Relaxed point defects in Sc4Ni3Si (Pmm2)

Each is one defect in a periodic cell, named by the atoms that it adds and removes. Nearby atoms may have rearranged, and its site needn't be the most stable one. Unless it was free, the lattice is the bulk crystal's, which may come from another functional.

One Sc vacancy (Ni24Sc31Si8), relaxed in r2SCAN:
63
Lattice="6.8573 8.0558 0 -6.8573 0 -9.7827 -13.7145 16.1117 -19.5654" pbc="T T T"
Ni -18.856 16.112 -27.265
Ni -15.375 20.147 -27.246
Sc -11.999 20.162 -24.357
Sc -15.507 16.148 -24.327
Ni -13.744 18.126 -23.715
Ni -10.28 22.188 -23.692
Ni -13.754 16.151 -22.307
Ni -10.244 20.101 -22.307
Sc -11.999 14.215 -21.675
Sc -11.999 18.126 -21.703
Sc -8.392 18.126 -21.708
Sc -8.57 22.154 -21.696
Sc -10.234 16.169 -19.555
Sc -10.234 20.083 -19.555
Sc -13.604 12.036 -19.543
Sc -10.394 12.036 -19.543
Si -8.57 14.098 -18.871
Si -11.999 14.148 -18.82
Si -8.448 18.126 -18.824
Ni -8.623 12.091 -17.463
Ni -8.518 16.105 -17.463
Ni -11.999 7.93 -17.362
Ni -11.999 12.21 -17.362
Sc -10.348 10.07 -16.665
Sc -6.793 18.126 -16.665
Sc -10.236 14.105 -16.646
Sc -6.905 14.091 -16.646
Sc -5.142 12.123 -14.685
Sc -5.142 16.09 -14.574
Sc -8.491 8.092 -14.544
Sc -8.491 12.048 -14.544
Ni -6.675 10.07 -13.984
Ni -6.861 14.064 -13.909
Ni -3.422 14.064 -13.909
Ni -3.397 18.126 -13.932
Ni -3.386 16.151 -12.524
Ni -6.502 8.139 -12.396
Ni -3.781 8.139 -12.396
Ni -6.502 12.001 -12.396
Ni -3.781 12.001 -12.396
Si -5.142 10.07 -12.02
Sc -5.142 5.925 -11.892
Sc -1.892 10.07 -11.925
Sc -1.713 14.098 -11.914
Sc -6.746 8.104 -9.76
Sc -3.537 8.104 -9.76
Sc -0.049 8.113 -9.772
Sc -0.049 12.027 -9.772
Si -1.713 6.042 -9.088
Si -5.142 2.014 -9.033
Si -5.142 5.993 -9.037
Si -1.835 10.07 -9.041
Ni -5.142 4.028 -7.699
Ni -1.765 8.049 -7.681
Sc -3.383 2.014 -6.9
Sc -3.378 6.035 -6.863
Sc -0.048 6.049 -6.863
Sc -0.043 10.07 -6.9
Sc 1.716 8.017 -4.902
Sc -1.792 3.992 -4.762
Ni 3.249 10.07 -4.201
Ni -0.004 6.076 -4.127
Ni -0.04 3.989 -2.742

One Ni vacancy (Ni23Sc32Si8), relaxed in r2SCAN:
63
Lattice="6.8573 8.0558 0 -6.8573 0 -9.7827 -13.7145 16.1117 -19.5654" pbc="T T T"
Ni -18.709 16.112 -27.247
Ni -15.26 20.146 -27.246
Sc -15.455 16.112 -24.391
Sc -12.05 20.175 -24.36
Ni -10.275 22.13 -23.757
Ni -13.715 18.136 -23.737
Ni -13.715 16.112 -22.317
Ni -10.286 20.14 -22.288
Sc -12.009 14.08 -21.72
Sc -12.009 18.144 -21.72
Sc -8.623 18.109 -21.72
Sc -8.563 22.136 -21.72
Sc -13.715 12.057 -19.626
Sc -13.715 16.112 -19.585
Sc -10.303 16.112 -19.592
Sc -10.286 12.084 -19.538
Sc -6.857 16.112 -19.406
Si -11.997 10.067 -18.808
Si -12.02 14.092 -18.813
Si -8.574 14.101 -18.808
Si -8.574 18.123 -18.808
Ni -12.169 12.09 -17.464
Ni -8.403 12.077 -17.464
Ni -11.837 8.056 -17.445
Ni -8.735 16.112 -17.445
Sc -10.285 10.182 -16.651
Sc -10.287 13.985 -16.651
Sc -6.857 14.161 -16.628
Sc -6.857 18.063 -16.628
Sc -8.634 8.056 -14.622
Sc -8.522 12.049 -14.577
Sc -5.193 12.049 -14.577
Sc -5.116 16.112 -14.608
Ni -6.857 14.087 -13.955
Ni -3.439 14.074 -13.975
Ni -3.439 18.149 -13.975
Ni -6.857 9.972 -13.947
Ni -6.857 12.017 -12.511
Ni -3.429 12.084 -12.506
Ni -3.478 16.112 -12.521
Sc -5.091 6.058 -11.937
Sc -5.091 10.053 -11.937
Sc -1.705 10.088 -11.937
Sc -1.766 14.114 -11.937
Sc -3.429 4.028 -9.755
Sc -6.857 4.055 -9.843
Sc -3.412 8.056 -9.809
Si -5.163 2.02 -9.03
Si -5.14 6.045 -9.026
Si -1.694 6.036 -9.03
Si -1.694 10.076 -9.03
Ni -5.311 4.022 -7.681
Ni -1.863 8.056 -7.682
Sc -3.43 2.127 -6.868
Sc -3.428 5.929 -6.868
Sc 0 6.156 -6.857
Sc 0 9.956 -6.857
Sc -1.664 4.063 -4.795
Sc 1.777 8.056 -4.839
Ni 0 6.14 -4.164
Ni 3.439 10.093 -4.192
Ni 0 4.095 -2.728
Ni 3.478 8.056 -2.738

One Si vacancy (Ni24Sc32Si7), relaxed in r2SCAN:
63
Lattice="6.8573 8.0558 0 -6.8573 0 -9.7827 -13.7145 16.1117 -19.5654" pbc="T T T"
Sc -20.519 16.103 -29.295
Ni -15.469 20.137 -27.257
Ni -18.857 15.992 -27.162
Sc -15.428 16.116 -24.375
Sc -12 20.149 -24.394
Ni -13.697 18.126 -23.772
Ni -10.279 22.151 -23.745
Ni -13.681 16.113 -22.274
Ni -10.32 20.138 -22.274
Sc -12 18.126 -21.794
Sc -12 14.089 -21.703
Sc -8.622 18.126 -21.708
Sc -8.572 22.154 -21.705
Sc -6.883 16.142 -19.572
Sc -6.883 20.11 -19.572
Sc -10.339 16.103 -19.513
Si -12 10.07 -18.814
Si -12 14.046 -18.83
Si -8.572 14.098 -18.846
Si -8.646 18.126 -18.841
Ni -12 8.063 -17.465
Ni -12 12.076 -17.465
Ni -8.531 12.081 -17.474
Ni -8.612 16.115 -17.474
Sc -10.263 10.07 -16.669
Sc -10.266 14.062 -16.659
Sc -6.877 14.134 -16.659
Sc -6.881 18.126 -16.669
Sc -8.573 8.06 -14.592
Sc -8.573 12.08 -14.592
Sc -5.143 12.082 -14.598
Sc -5.143 16.103 -14.611
Ni -6.876 10.07 -13.976
Ni -6.864 14.1 -13.963
Ni -3.422 14.1 -13.963
Ni -3.446 18.126 -13.989
Ni -6.857 8.066 -12.535
Ni -6.857 12.074 -12.535
Ni -3.429 12.074 -12.535
Ni -3.463 16.113 -12.491
Sc -5.143 6.051 -11.92
Sc -5.143 10.07 -11.943
Sc -1.664 10.07 -11.925
Sc -1.714 14.098 -11.923
Sc -3.403 8.086 -9.79
Sc -3.403 12.054 -9.79
Sc -6.804 4.037 -9.73
Sc -3.482 4.037 -9.73
Si -1.714 6.042 -9.063
Si -1.64 10.07 -9.058
Si -5.143 6.094 -9.048
Ni -1.674 8.059 -7.692
Ni -5.143 4.148 -7.596
Sc -3.484 2.014 -6.915
Sc -0.02 6.006 -6.876
Sc -3.409 6.078 -6.876
Sc 0.056 10.07 -6.915
Sc -1.713 4.024 -4.809
Sc 1.714 8.058 -4.815
Ni -0.006 6.039 -4.18
Ni 3.447 10.07 -4.194
Ni 3.429 8.066 -2.752
Ni 0.034 4.026 -2.709
